Relaxed point defects in WTeSe (R3m)

Each is one defect in a periodic cell, named by the atoms that it adds and removes. Nearby atoms may have rearranged, and its site needn't be the most stable one. Unless it was free, the lattice is the bulk crystal's, which may come from another functional.

One W vacancy (Se16Te16W15, charge -4, atomic moments summing to 1.6 μB), relaxed in r2SCAN+rVV10:
47
Lattice="6.8389 -3.9484 -6.8564 0 7.8969 -6.8564 6.8389 3.9484 6.8564" pbc="T T T"
Te 5.274 4.857 -12.08
Te 8.512 4.921 -11.951
Te 6.834 1.873 -11.8
Se 6.851 0.023 -8.504
Se 5.103 2.966 -8.456
Se 8.575 2.962 -8.453
Se 6.833 5.946 -8.46
Se 10.305 5.935 -8.444
Se 3.355 5.959 -8.414
W 6.837 1.971 -6.873
W 5.117 4.954 -6.862
W 8.56 4.956 -6.868
Te 3.362 5.964 -5.062
Te 10.306 5.96 -5.06
Te 3.453 -0.039 -4.987
Te 6.837 -0.021 -5.043
Te 10.242 -0.024 -4.971
Te 5.131 2.973 -5.016
Te 8.551 2.973 -5.019
Te 6.84 5.922 -5.01
Te 8.569 8.879 -4.963
Te 1.717 2.928 -4.919
Te 11.971 2.943 -4.923
Te 5.145 8.886 -4.937
Se 11.86 1.076 -1.686
Se 5.192 1.023 -1.648
Se 8.487 1.017 -1.65
Se 1.775 1.057 -1.592
Se 6.838 3.947 -1.554
Se 3.483 3.977 -1.618
Se 10.202 3.981 -1.627
Se 5.148 6.838 -1.627
Se 8.537 6.837 -1.626
Se 6.835 9.842 -1.484
W 1.749 3.045 -0.052
W 11.941 3.037 -0.075
W 6.839 0.043 0.018
W 3.511 0.115 -0.016
W 10.181 0.076 -0.049
W 5.128 2.932 0.033
W 8.557 2.935 0.021
W 3.473 5.903 0.023
W 10.216 5.902 0.022
W 8.51 8.742 0.007
W 5.139 8.752 -0.002
W 6.843 5.939 0.052
Te 6.848 3.934 1.878

One W vacancy (Se16Te16W15, charge -3, atomic moments summing to 0.8 μB), relaxed in r2SCAN+rVV10:
47
Lattice="6.8389 -3.9484 -6.8564 0 7.8969 -6.8564 6.8389 3.9484 6.8564" pbc="T T T"
Te 5.335 4.83 -12.161
Te 8.539 4.939 -11.901
Te 6.84 1.848 -11.778
Se 6.855 0.031 -8.504
Se 5.105 2.968 -8.454
Se 8.565 2.969 -8.461
Se 6.833 5.94 -8.465
Se 10.315 5.939 -8.445
Se 3.361 5.955 -8.421
W 6.841 1.98 -6.869
W 5.121 4.955 -6.859
W 8.557 4.953 -6.87
Te 3.372 5.961 -5.051
Te 10.321 5.965 -5.073
Te 3.453 -0.045 -4.993
Te 6.831 -0.017 -5.04
Te 10.235 -0.021 -4.971
Te 5.131 2.974 -5.012
Te 8.544 2.982 -5.006
Te 6.845 5.921 -5.005
Te 8.575 8.876 -4.976
Te 1.721 2.92 -4.92
Te 11.963 2.947 -4.93
Te 5.147 8.881 -4.944
Se 8.481 1.02 -1.653
Se 11.825 1.105 -1.748
Se 5.185 1.021 -1.632
Se 6.833 3.947 -1.56
Se 3.478 3.979 -1.606
Se 10.198 3.984 -1.627
Se 5.135 6.821 -1.616
Se 8.535 6.842 -1.615
Se 1.745 1.048 -1.546
Se 6.823 9.843 -1.46
W 10.198 0.097 -0.066
W 1.735 3.04 -0.05
W 11.945 3.031 -0.085
W 6.843 0.025 0.016
W 3.493 0.103 -0.013
W 5.135 2.94 0.038
W 8.547 2.941 0.017
W 3.444 5.913 0.026
W 10.225 5.902 0.023
W 5.16 8.753 -0.023
W 8.523 8.752 0.018
W 6.84 5.927 0.057
Te 6.85 3.932 1.889

One W vacancy (Se16Te16W15, charge -5, atomic moments summing to 0.8 μB), relaxed in r2SCAN+rVV10:
47
Lattice="6.8389 -3.9484 -6.8564 0 7.8969 -6.8564 6.8389 3.9484 6.8564" pbc="T T T"
Te 6.852 1.911 -11.835
Te 8.595 4.961 -11.842
Se 6.857 -0.026 -8.465
Se 8.574 2.955 -8.463
Se 6.836 5.952 -8.458
Se 5.099 2.948 -8.446
Se 3.389 5.941 -8.438
Se 10.318 5.946 -8.441
W 6.848 1.959 -6.873
W 5.121 4.949 -6.863
W 8.564 4.95 -6.88
Te 5.296 -3.042 -5.285
Te 6.828 -0.049 -5.059
Te 10.323 5.974 -5.091
Te 3.427 -0.029 -4.964
Te 5.131 2.956 -5.026
Te 8.548 2.975 -5.02
Te 3.389 5.942 -5.039
Te 6.852 5.921 -5.018
Te 8.566 8.884 -4.957
Te 10.253 -0.005 -4.948
Te 1.704 2.948 -4.922
Te 11.972 2.962 -4.925
Te 5.138 8.882 -4.936
Se 8.462 1.027 -1.673
Se 11.817 1.097 -1.719
Se 5.169 1.016 -1.633
Se 3.481 3.975 -1.619
Se 10.176 3.996 -1.649
Se 5.143 6.83 -1.645
Se 8.528 6.86 -1.632
Se 1.728 1.011 -1.511
Se 6.832 3.949 -1.546
Se 6.839 9.835 -1.512
W 10.151 0.105 -0.067
W 11.868 3.039 -0.067
W 3.523 0.05 0.003
W 6.841 0.061 0.017
W 5.113 2.938 0.041
W 8.564 2.935 0.017
W 1.798 3.025 -0.024
W 3.473 5.91 0.02
W 10.183 5.891 0.022
W 6.836 5.957 0.048
W 5.166 8.744 -0.024
W 8.558 8.765 0.009
Te 6.848 3.94 1.868

One interstitial Se atom (Se17Te16W16, charge -2), loosely relaxed in r2SCAN+rVV10:
49
Lattice="6.8389 -3.9484 -6.8564 0 7.8969 -6.8564 6.8389 3.9484 6.8564" pbc="T T T"
Te 8.536 4.954 -11.898
Te 6.869 2.03 -11.778
Te 5.136 4.946 -11.818
Se 6.782 0.035 -8.466
Se 8.513 2.996 -8.464
Se 3.385 5.823 -8.532
Se 6.817 5.848 -8.519
Se 5.109 2.947 -8.446
Se 10.228 5.984 -8.063
W 7.181 7.814 -6.975
W 6.837 -3.922 -6.869
W 10.219 2.028 -6.863
W 5.095 4.919 -6.857
W 3.405 1.999 -6.817
W 6.832 2.009 -6.834
W 8.393 4.889 -6.777
W 1.72 4.964 -6.812
Te 10.248 -0.008 -5.097
Te 3.382 -0.007 -5.009
Te 6.846 -0.006 -5.028
Te 1.686 2.979 -4.954
Te 5.115 2.985 -4.966
Te 6.764 5.949 -4.951
Te 3.428 5.976 -5.009
Te 10.22 5.969 -4.974
Te 11.937 2.907 -4.895
Te 8.538 2.954 -4.933
Te 8.47 8.944 -4.865
Se 4.361 9.347 -3.372
Se 1.571 1.021 -1.769
Se 8.636 1.063 -1.784
Se 5.158 0.953 -1.698
Se 3.327 4.05 -1.706
Se 6.901 4.032 -1.681
Se 11.921 0.992 -1.591
Se 10.24 3.968 -1.567
Se 8.523 6.923 -1.552
Se 5.144 6.928 -1.549
Se 6.831 9.844 -1.529
W 3.164 -0.071 -0.176
W 5.11 3.141 -0.192
W 1.68 2.947 -0.071
W 8.499 2.914 -0.014
W 11.95 2.953 0.014
W 6.811 5.911 0.046
W 10.141 0.224 0.081
W 5.233 8.811 0.147
Te 5.159 0.919 1.213
Te 6.761 3.899 1.824

One interstitial Se atom (Se17Te16W16, charge -1, atomic moments summing to 0.9 μB), relaxed in r2SCAN+rVV10:
49
Lattice="6.8389 -3.9484 -6.8564 0 7.8969 -6.8564 6.8389 3.9484 6.8564" pbc="T T T"
Te 8.535 4.943 -11.934
Te 6.867 2.025 -11.777
Te 5.142 4.966 -11.782
Se 6.781 0.035 -8.465
Se 8.516 2.991 -8.456
Se 3.378 5.822 -8.544
Se 6.837 5.83 -8.535
Se 5.109 2.96 -8.434
Se 10.204 5.964 -8.068
W 7.11 7.79 -6.992
W 10.222 2.02 -6.862
W 5.108 4.959 -6.864
W 3.4 1.997 -6.819
W 6.835 2.003 -6.833
W 8.392 4.878 -6.76
W 1.722 4.957 -6.81
W 12.039 4.887 -6.703
Te 10.255 -0.01 -5.092
Te 3.384 -0.004 -5.006
Te 6.85 -0.006 -5.027
Te 1.69 2.976 -4.954
Te 5.114 2.997 -4.984
Te 3.424 5.996 -5.013
Te 8.538 2.933 -4.926
Te 11.942 2.91 -4.907
Te 6.768 5.962 -4.95
Te 10.209 5.957 -4.95
Te 8.477 8.928 -4.926
Se 4.34 9.337 -3.364
Se 1.561 1.012 -1.735
Se 5.156 0.959 -1.715
Se 8.649 1.041 -1.722
Se 6.904 4.037 -1.689
Se 3.331 4.055 -1.718
Se 11.92 1.003 -1.611
Se 10.249 3.969 -1.572
Se 8.526 6.925 -1.557
Se 5.146 6.941 -1.535
Se 6.82 9.842 -1.519
W 3.205 -0.076 -0.191
W 5.108 3.144 -0.199
W 1.69 2.966 -0.074
W 13.613 0.026 -0.008
W 8.507 2.937 -0.017
W 11.952 2.946 0.019
W 6.823 5.912 0.044
W 10.22 0.186 0.092
Te 5.152 0.946 1.228
Te 6.766 3.901 1.821

One interstitial Te atom (Se16Te17W16, charge -2), loosely relaxed in r2SCAN+rVV10:
49
Lattice="6.8389 -3.9484 -6.8564 0 7.8969 -6.8564 6.8389 3.9484 6.8564" pbc="T T T"
Te 8.55 4.949 -11.923
Te 6.866 2.039 -11.759
Te 5.144 4.964 -11.775
Se 6.772 0.043 -8.458
Se 8.503 3.001 -8.456
Se 3.367 5.783 -8.542
Se 6.798 5.817 -8.516
Se 5.104 2.933 -8.441
Se 10.188 6.009 -7.994
W 7.259 7.789 -7.023
W 10.208 2.037 -6.861
W 5.066 4.894 -6.852
W 3.409 2.006 -6.794
W 6.825 2.014 -6.82
W 8.369 4.874 -6.751
W 1.725 4.952 -6.787
Te 10.254 -0.019 -5.124
Te 3.374 -0.012 -5
Te 6.857 -0.008 -5.028
Te 3.426 5.988 -5.01
Te 6.738 5.961 -4.956
Te 8.537 2.948 -4.914
Te 11.932 2.901 -4.876
Te 1.684 2.975 -4.926
Te 5.115 2.985 -4.941
Te 10.2 5.978 -4.939
Te 8.448 8.943 -4.875
Te 4.44 9.302 -3.385
Se 1.537 1.02 -1.78
Se 5.16 0.962 -1.79
Se 8.688 1.085 -1.797
Se 3.307 4.075 -1.729
Se 6.926 4.06 -1.696
Se 11.92 1.008 -1.596
Se 10.252 3.978 -1.55
Se 5.154 6.924 -1.51
Se 8.529 6.919 -1.532
Se 6.838 9.85 -1.48
W 3.134 -0.101 -0.225
W 5.114 3.177 -0.248
W 1.68 2.947 -0.086
W 13.637 0.049 -0.004
W 8.502 2.921 -0.019
W 11.952 2.949 0.03
W 10.179 0.259 0.108
W 6.823 5.908 0.066
W 5.22 8.818 0.185
Te 5.191 0.893 1.031
Te 6.747 3.88 1.81

One interstitial Te atom (Se16Te17W16, charge -1, atomic moments summing to 0.9 μB), relaxed in r2SCAN+rVV10:
49
Lattice="6.8389 -3.9484 -6.8564 0 7.8969 -6.8564 6.8389 3.9484 6.8564" pbc="T T T"
Te 8.546 4.943 -11.955
Te 6.872 2.033 -11.756
Te 5.147 4.973 -11.751
Se 3.368 5.788 -8.558
Se 6.766 0.042 -8.46
Se 6.836 5.797 -8.548
Se 5.106 2.951 -8.422
Se 8.509 2.996 -8.447
Se 10.174 5.985 -7.992
W 7.166 7.763 -7.042
W 10.21 2.027 -6.858
W 5.102 4.955 -6.866
W 3.399 2 -6.799
W 6.834 2.005 -6.821
W 1.734 4.947 -6.786
W 8.368 4.866 -6.731
W 12.039 4.886 -6.662
Te 10.257 -0.019 -5.115
Te 3.375 -0.013 -4.999
Te 6.856 -0.01 -5.025
Te 5.115 3.004 -4.972
Te 3.43 6.015 -5.02
Te 8.537 2.925 -4.905
Te 11.939 2.898 -4.884
Te 1.694 2.974 -4.926
Te 6.751 5.982 -4.949
Te 10.197 5.965 -4.915
Te 8.445 8.927 -4.926
Te 4.427 9.293 -3.372
Se 1.524 1.016 -1.755
Se 5.154 0.968 -1.8
Se 8.685 1.057 -1.739
Se 3.308 4.082 -1.742
Se 6.929 4.064 -1.705
Se 11.911 1.005 -1.606
Se 10.256 3.974 -1.555
Se 5.157 6.932 -1.494
Se 8.532 6.923 -1.54
Se 6.833 9.841 -1.473
W 5.109 3.191 -0.254
W 3.167 -0.099 -0.243
W 1.685 2.968 -0.089
W 13.592 0.038 0.001
W 8.502 2.936 -0.02
W 11.953 2.939 0.032
W 10.227 0.218 0.122
W 6.839 5.908 0.066
Te 5.171 0.935 1.051
Te 6.751 3.884 1.811

One interstitial W atom (Se16Te16W17, charge +4), loosely relaxed in r2SCAN+rVV10:
49
Lattice="6.8389 -3.9484 -6.8564 0 7.8969 -6.8564 6.8389 3.9484 6.8564" pbc="T T T"
Te 5.138 4.906 -11.866
Te 8.518 4.913 -11.923
Te 6.835 1.968 -11.784
Se 6.665 0.12 -8.63
Se 3.419 5.709 -8.615
Se 6.845 5.861 -8.492
Se 10.261 5.898 -8.47
Se 5.126 2.982 -8.423
Se 8.523 2.993 -8.423
W 8.15 -0.656 -6.854
W 10.264 2.024 -6.861
W 3.422 7.394 -6.865
W 6.878 7.768 -6.873
W 5.186 -0.974 -6.835
W 3.417 2.033 -6.821
W 6.8 1.956 -6.818
W 1.708 4.965 -6.82
W 5.133 4.964 -6.822
W 8.551 4.981 -6.824
W 11.968 4.978 -6.823
W 10.256 7.82 -6.836
Te 5.166 8.855 -5.067
Te 3.418 -0.004 -5.013
Te 10.257 0.035 -5.015
Te 8.552 2.967 -4.987
Te 11.97 2.969 -4.982
Te 8.54 8.852 -5.008
Te 1.715 2.987 -4.947
Te 5.126 2.985 -4.949
Te 6.846 5.913 -4.928
Te 10.26 5.908 -4.93
Te 6.724 0.065 -4.795
Te 3.421 5.821 -4.797
Se 7.015 4.071 -1.78
Se 5.18 0.943 -1.592
Se 1.657 0.961 -1.588
Se 8.562 0.969 -1.573
Se 11.953 0.971 -1.571
Se 3.42 4.002 -1.618
Se 5.16 6.944 -1.569
Se 8.551 6.934 -1.568
Se 6.835 9.815 -1.633
Se 10.256 3.961 -1.518
W 3.428 1.987 -0.03
W 8.486 2.972 0.02
W 5.535 3.31 0.001
W 6.877 5.908 0.039
W 6.804 11.723 -0.014
Te 6.956 4.014 2.066

One interstitial W atom (Se16Te16W17, charge +2, atomic moments summing to 1.8 μB), relaxed in r2SCAN+rVV10:
49
Lattice="6.8389 -3.9484 -6.8564 0 7.8969 -6.8564 6.8389 3.9484 6.8564" pbc="T T T"
W 6.862 3.954 -13.674
Te 5.131 4.958 -11.851
Te 6.856 1.959 -11.845
Te 8.548 4.934 -11.818
Se 6.852 -0.01 -8.491
Se 5.132 2.965 -8.494
Se 8.56 2.957 -8.477
Se 3.422 5.94 -8.481
Se 6.842 5.941 -8.477
Se 10.317 5.944 -8.439
W 5.134 -0.96 -6.88
W 8.523 -1.02 -6.86
W 6.839 1.959 -6.889
W 5.13 4.946 -6.886
W 8.541 4.938 -6.88
W 3.389 7.899 -6.851
W 11.963 4.887 -6.804
W 10.22 7.905 -6.8
Te 3.441 0.008 -5.015
Te 6.819 0.009 -5.008
Te 10.189 0.054 -5.024
Te 1.721 2.971 -5.032
Te 5.132 2.958 -5.03
Te 8.539 2.971 -5.033
Te 3.414 5.895 -5.013
Te 6.847 5.897 -5.014
Te 10.242 5.905 -4.975
Te 5.135 8.787 -4.996
Te 11.971 2.95 -4.945
Te 8.544 8.889 -4.945
Se 5.126 6.932 -1.651
Se 11.946 0.938 -1.559
Se 1.705 0.976 -1.616
Se 5.133 0.995 -1.582
Se 8.559 0.968 -1.623
Se 3.432 3.939 -1.582
Se 6.829 3.937 -1.581
Se 10.25 3.941 -1.631
Se 8.543 6.905 -1.627
Se 6.778 9.871 -1.578
W 6.88 0.011 0.006
W 8.575 2.911 -0.008
W 5.128 2.951 0.025
W 10.259 5.914 -0.034
W 3.472 5.964 -0.014
W 6.788 5.971 -0.019
W 8.563 8.883 -0.028
Te 6.911 3.997 1.824
W 5.161 3.014 3.521

One interstitial W atom (Se16Te16W17, charge +3, atomic moments summing to 2.8 μB), relaxed in r2SCAN+rVV10:
49
Lattice="6.8389 -3.9484 -6.8564 0 7.8969 -6.8564 6.8389 3.9484 6.8564" pbc="T T T"
Te 6.854 1.962 -11.857
Te 5.131 4.956 -11.858
Te 8.54 4.929 -11.811
Se 6.855 -0.005 -8.483
Se 5.131 2.961 -8.484
Se 8.558 2.951 -8.481
Se 3.426 5.939 -8.476
Se 6.835 5.939 -8.476
Se 10.276 5.935 -8.439
W 5.13 -0.955 -6.877
W 6.851 1.964 -6.885
W 1.734 4.923 -6.876
W 5.13 4.946 -6.881
W 8.527 4.923 -6.876
W 0.031 7.913 -6.826
W 10.23 7.912 -6.824
Te 3.441 0.007 -5.008
Te 6.82 0.006 -5.008
Te 10.186 0.043 -5.033
Te 1.727 2.973 -5.012
Te 5.131 2.956 -5.025
Te 8.536 2.972 -5.013
Te 11.97 2.975 -4.959
Te 3.416 5.899 -5.009
Te 6.846 5.898 -5.008
Te 10.246 5.91 -4.999
Te 5.131 8.798 -5.016
Te 8.561 8.878 -4.953
Se 1.709 0.98 -1.63
Se 5.131 0.992 -1.583
Se 8.552 0.98 -1.629
Se 11.968 0.969 -1.577
Se 3.426 3.942 -1.583
Se 6.835 3.942 -1.583
Se 10.244 3.943 -1.627
Se 5.131 6.915 -1.642
Se 8.542 6.899 -1.625
Se 6.823 9.883 -1.583
W 3.376 0.01 0.003
W 6.885 0.009 0.004
W 1.69 2.913 -0.005
W 8.57 2.913 -0.004
W 5.13 2.955 0.009
W 10.248 5.913 -0.028
W 3.455 5.965 -0.007
W 6.806 5.965 -0.006
W 5.129 8.85 0.024
Te 6.913 3.991 1.824
W 5.129 2.968 3.591

One interstitial W atom (Se16Te16W17, charge +1, atomic moments summing to 0.9 μB), relaxed in r2SCAN+rVV10:
49
Lattice="6.8389 -3.9484 -6.8564 0 7.8969 -6.8564 6.8389 3.9484 6.8564" pbc="T T T"
W 6.877 3.966 -13.645
Te 6.859 1.957 -11.832
Te 8.569 4.947 -11.8
Te 5.132 4.961 -11.833
Se 6.848 -0.012 -8.488
Se 5.13 2.966 -8.497
Se 8.557 2.96 -8.486
Se 3.418 5.934 -8.481
Se 6.843 5.934 -8.48
Se 10.323 5.962 -8.429
W 6.842 1.967 -6.892
W 5.13 4.945 -6.886
W 8.544 4.934 -6.883
W 11.968 4.895 -6.801
W 10.222 7.914 -6.787
Te 3.442 0.006 -5.019
Te 6.821 0.006 -5.021
Te 10.19 0.045 -5.02
Te 11.97 2.941 -4.952
Te 1.722 2.97 -5.03
Te 5.131 2.957 -5.033
Te 8.539 2.97 -5.03
Te 3.413 5.901 -5.017
Te 6.848 5.901 -5.017
Te 10.241 5.905 -4.974
Te 5.131 8.797 -5.003
Te 8.532 8.896 -4.942
Se 11.968 0.907 -1.562
Se 1.69 0.97 -1.625
Se 5.131 0.993 -1.579
Se 8.572 0.971 -1.624
Se 3.429 3.939 -1.584
Se 6.833 3.939 -1.582
Se 10.251 3.936 -1.632
Se 5.131 6.937 -1.642
Se 8.542 6.908 -1.63
Se 6.774 9.911 -1.573
W 3.371 0.006 0
W 6.891 0.006 0.001
W 1.689 2.915 -0.009
W 8.572 2.915 -0.007
W 5.13 2.957 0.024
W 11.969 2.972 -0.027
W 10.256 5.916 -0.035
W 3.458 5.965 -0.016
W 6.802 5.965 -0.015
W 8.555 8.882 -0.028
Te 6.909 3.993 1.837
W 5.128 2.982 3.474

Se in place of one W atom (Se17Te16W15, charge +2, atomic moments summing to 1.6 μB), relaxed in r2SCAN+rVV10:
48
Lattice="6.8389 -3.9484 -6.8564 0 7.8969 -6.8564 6.8389 3.9484 6.8564" pbc="T T T"
Se 6.839 0.034 -8.5
Se 5.124 2.949 -8.458
Se 8.555 2.948 -8.458
Se 3.412 5.913 -8.453
Se 10.267 5.911 -8.455
Se 6.839 5.925 -8.443
Se 6.843 -3.04 -7.008
W 6.84 1.965 -6.854
W 5.119 4.917 -6.859
W 8.56 4.916 -6.859
W 3.4 1.985 -6.831
W 10.279 1.986 -6.831
Te 3.422 0.003 -4.98
Te 6.839 -0.026 -5.009
Te 10.258 0.004 -4.978
Te 5.136 2.956 -4.987
Te 8.543 2.956 -4.986
Te 0.001 5.79 -5.023
Te 3.425 5.917 -5.019
Te 6.84 5.908 -5.009
Te 10.255 5.918 -5.021
Te 1.838 8.87 -5.029
Te 11.84 8.865 -5.032
Te 1.715 2.929 -4.914
Te 11.964 2.929 -4.913
Te 5.169 8.889 -4.924
Te 8.511 8.887 -4.929
Se 5.21 1.015 -1.65
Se 2.015 1.07 -1.724
Se 11.666 1.065 -1.727
Se 8.465 1.015 -1.648
Se 3.478 4.002 -1.61
Se 10.202 4.001 -1.611
Se 5.14 6.846 -1.629
Se 8.539 6.847 -1.629
Se 6.838 3.956 -1.55
Se 6.839 9.844 -1.379
W 3.595 0.027 -0.024
W 6.835 0.035 0.02
W 10.086 0.024 -0.03
W 5.124 2.936 0.03
W 8.554 2.938 0.028
W 1.772 3.023 -0.036
W 11.907 3.019 -0.037
W 6.838 5.955 0.041
W 5.09 8.737 0.006
W 8.589 8.739 0.005
Te 6.84 3.948 1.878

Se in place of one W atom (Se17Te16W15, charge +4), loosely relaxed in r2SCAN+rVV10:
48
Lattice="6.8389 -3.9484 -6.8564 0 7.8969 -6.8564 6.8389 3.9484 6.8564" pbc="T T T"
Se 6.84 3.919 -13.155
Se 6.843 -0.019 -8.491
Se 5.122 2.971 -8.487
Se 8.56 2.971 -8.487
Se 3.386 5.941 -8.485
Se 6.84 5.937 -8.521
Se 10.296 5.941 -8.485
W 6.841 1.958 -6.903
W 5.13 4.966 -6.905
W 8.549 4.966 -6.905
Te 3.404 5.952 -5.064
Te 10.277 5.952 -5.065
Te 6.841 -0.005 -5.049
Te 5.141 2.982 -5.043
Te 8.541 2.982 -5.042
Te 6.841 5.916 -5.029
Te 3.383 0.046 -4.937
Te 10.301 0.047 -4.934
Te 1.74 2.901 -4.927
Te 11.943 2.901 -4.925
Te 5.181 8.884 -4.939
Te 8.5 8.885 -4.938
Se 5.214 1.031 -1.688
Se 8.467 1.031 -1.691
Se 3.503 3.995 -1.674
Se 10.18 3.995 -1.675
Se 5.136 6.812 -1.664
Se 8.544 6.813 -1.664
Se 1.807 1.058 -1.518
Se 11.878 1.054 -1.517
Se 6.841 3.949 -1.545
Se 6.839 9.728 -1.508
W 3.601 0.079 -0.064
W 10.079 0.08 -0.065
W 11.85 3.097 -0.051
W 6.841 0.003 -0.029
W 5.095 2.934 0.013
W 8.586 2.932 0.011
W 1.834 3.098 -0.047
W 3.442 5.908 -0.004
W 10.24 5.908 -0.005
W 6.84 5.959 0.024
W 5.08 8.706 -0.041
W 8.601 8.709 -0.042
Te 1.92 1.129 1.872
Te 11.762 1.131 1.87
Te 6.843 3.94 1.852
Te 6.841 9.592 1.887

Se in place of one W atom (Se17Te16W15, charge -2), relaxed in r2SCAN+rVV10:
48
Lattice="6.8389 -3.9484 -6.8564 0 7.8969 -6.8564 6.8389 3.9484 6.8564" pbc="T T T"
Te 6.84 1.925 -11.841
Se 6.839 -0.006 -8.46
Se 5.124 2.949 -8.456
Se 8.555 2.949 -8.455
Se 3.419 5.898 -8.443
Se 10.262 5.898 -8.442
Se 6.84 5.955 -8.429
Se 6.838 -3.019 -7.013
W 6.839 1.964 -6.856
W 5.131 4.924 -6.853
W 8.549 4.924 -6.853
Te 3.413 0.015 -4.963
Te 6.84 -0.038 -5.029
Te 10.266 0.014 -4.963
Te 1.698 2.967 -4.956
Te 5.135 2.956 -4.996
Te 8.544 2.956 -4.997
Te 11.982 2.965 -4.956
Te 3.398 5.903 -5.035
Te 6.84 5.907 -4.987
Te 10.283 5.902 -5.035
Te 1.808 8.861 -4.988
Te 11.872 8.86 -4.987
Te 5.143 8.887 -4.925
Te 8.534 8.887 -4.922
Se 2.018 1.045 -1.729
Se 11.659 1.044 -1.726
Se 5.21 1.014 -1.628
Se 8.469 1.014 -1.629
Se 6.84 3.937 -1.558
Se 3.487 3.986 -1.614
Se 10.192 3.985 -1.612
Se 5.142 6.858 -1.624
Se 8.537 6.859 -1.624
Se 6.838 9.793 -1.594
W 3.577 0.016 -0.015
W 10.099 0.016 -0.013
W 6.84 0.065 0.046
W 5.124 2.944 0.04
W 8.554 2.942 0.041
W 1.818 2.983 -0.019
W 11.861 2.982 -0.017
W 3.448 5.915 0.018
W 6.839 5.93 0.034
W 10.231 5.915 0.018
W 5.13 8.799 -0.015
W 8.55 8.801 -0.015
Te 6.84 3.947 1.888

Se in place of one W atom (Se17Te16W15, charge -4), relaxed in r2SCAN+rVV10:
48
Lattice="6.8389 -3.9484 -6.8564 0 7.8969 -6.8564 6.8389 3.9484 6.8564" pbc="T T T"
Te 6.842 1.94 -11.9
Se 5.108 2.928 -8.461
Se 8.573 2.927 -8.458
Se 6.841 -0.025 -8.443
Se 3.403 5.906 -8.432
Se 6.841 5.945 -8.431
Se 10.278 5.905 -8.432
Se 6.838 -2.855 -6.956
W 6.839 1.962 -6.867
W 5.114 4.917 -6.864
W 8.569 4.918 -6.863
Te 6.843 -0.052 -5.057
Te 3.39 5.911 -5.052
Te 5.134 2.944 -5.005
Te 8.547 2.943 -5.007
Te 6.841 5.892 -5.006
Te 10.294 5.909 -5.05
Te 3.422 0.007 -4.912
Te 10.261 0.005 -4.91
Te 1.698 2.939 -4.946
Te 11.984 2.939 -4.948
Te 1.86 8.854 -4.93
Te 5.143 8.872 -4.906
Te 8.538 8.873 -4.905
Te 11.823 8.854 -4.929
Se 11.654 1.028 -1.752
Se 2.026 1.029 -1.75
Se 3.49 3.973 -1.667
Se 10.192 3.974 -1.664
Se 5.219 1.013 -1.642
Se 8.465 1.012 -1.642
Se 5.141 6.816 -1.639
Se 8.54 6.816 -1.642
Se 6.841 9.75 -1.59
Se 6.841 3.909 -1.524
W 3.595 0.032 -0.02
W 10.084 0.03 -0.017
W 6.842 0.067 0.038
W 5.051 2.924 0.042
W 8.629 2.922 0.042
W 1.899 2.967 -0.014
W 11.785 2.966 -0.014
W 3.467 5.866 0.02
W 6.842 5.932 0.03
W 10.214 5.87 0.02
W 5.126 8.748 -0.02
W 8.555 8.746 -0.019
Te 6.841 3.918 1.85

Se in place of one W atom (Se17Te16W15, charge +3, atomic moments summing to 0.7 μB), relaxed in r2SCAN+rVV10:
48
Lattice="6.8389 -3.9484 -6.8564 0 7.8969 -6.8564 6.8389 3.9484 6.8564" pbc="T T T"
Se 6.841 0.051 -8.513
Se 5.131 2.951 -8.475
Se 8.548 2.95 -8.475
Se 3.397 5.924 -8.432
Se 6.836 5.914 -8.448
Se 10.277 5.916 -8.44
Se 6.851 -3.07 -7.001
W 6.84 1.972 -6.852
W 5.126 4.895 -6.861
W 8.557 4.896 -6.861
W 3.411 2.009 -6.834
W 10.267 2.016 -6.83
Te 3.43 0.004 -4.995
Te 6.838 -0.016 -4.994
Te 10.253 0.014 -4.988
Te 5.138 2.959 -4.971
Te 8.538 2.961 -4.966
Te 3.418 5.919 -5.033
Te 6.839 5.902 -5.01
Te 10.259 5.922 -5.034
Te 1.843 8.89 -5.026
Te 11.84 8.872 -5.033
Te 1.721 2.92 -4.898
Te 11.963 2.923 -4.895
Te 5.172 8.891 -4.909
Te 8.502 8.886 -4.93
Se 5.208 1.02 -1.659
Se 2.013 1.086 -1.716
Se 11.675 1.065 -1.723
Se 8.454 1.015 -1.648
Se 3.472 4.009 -1.595
Se 10.214 4.002 -1.6
Se 5.14 6.831 -1.643
Se 8.54 6.831 -1.645
Se 6.836 3.966 -1.549
Se 6.838 9.809 -1.394
W 6.82 0.028 0.018
W 10.08 0.044 -0.034
W 3.61 0.051 -0.02
W 5.134 2.933 0.034
W 8.542 2.94 0.027
W 1.744 3.044 -0.036
W 11.941 3.029 -0.04
W 6.839 5.967 0.045
W 5.095 8.689 0.002
W 8.58 8.688 0.001
Te 6.84 9.722 1.814
Te 6.842 3.952 1.883

Se in place of one W atom (Se17Te16W15, charge +1, atomic moments summing to 0.7 μB), relaxed in r2SCAN+rVV10:
48
Lattice="6.8389 -3.9484 -6.8564 0 7.8969 -6.8564 6.8389 3.9484 6.8564" pbc="T T T"
Te 6.841 1.878 -11.877
Se 6.842 0.015 -8.486
Se 3.422 5.9 -8.469
Se 10.254 5.898 -8.474
Se 5.119 2.945 -8.448
Se 8.561 2.943 -8.45
Se 6.837 5.932 -8.423
Se 6.841 -2.978 -7.024
W 6.841 1.959 -6.859
W 5.104 4.923 -6.851
W 8.573 4.92 -6.854
W 3.576 7.884 -6.876
W 1.755 4.841 -6.839
Te 3.418 -0.002 -4.966
Te 6.839 -0.046 -5.034
Te 10.264 0.004 -4.962
Te 5.136 2.944 -4.999
Te 8.543 2.946 -4.997
Te 3.429 5.91 -4.994
Te 6.84 5.913 -5.018
Te 10.25 5.911 -5.005
Te 1.836 8.859 -5.036
Te 11.843 8.85 -5.037
Te 1.715 2.933 -4.932
Te 11.97 2.94 -4.929
Te 5.161 8.889 -4.936
Te 8.518 8.888 -4.941
Se 2.033 1.06 -1.73
Se 11.646 1.054 -1.737
Se 5.2 1.012 -1.633
Se 8.471 1.012 -1.635
Se 6.839 3.948 -1.551
Se 3.491 4.005 -1.626
Se 10.192 4.002 -1.63
Se 5.141 6.863 -1.616
Se 8.537 6.869 -1.613
Se 6.832 9.886 -1.36
W 10.101 -0.011 -0.028
W 6.836 0.053 0.025
W 5.112 2.944 0.031
W 8.568 2.944 0.027
W 1.818 3.006 -0.036
W 11.864 2.999 -0.039
W 3.447 5.916 0.027
W 6.839 5.944 0.037
W 10.234 5.911 0.024
W 5.083 8.784 0.008
Te 6.842 3.943 1.875
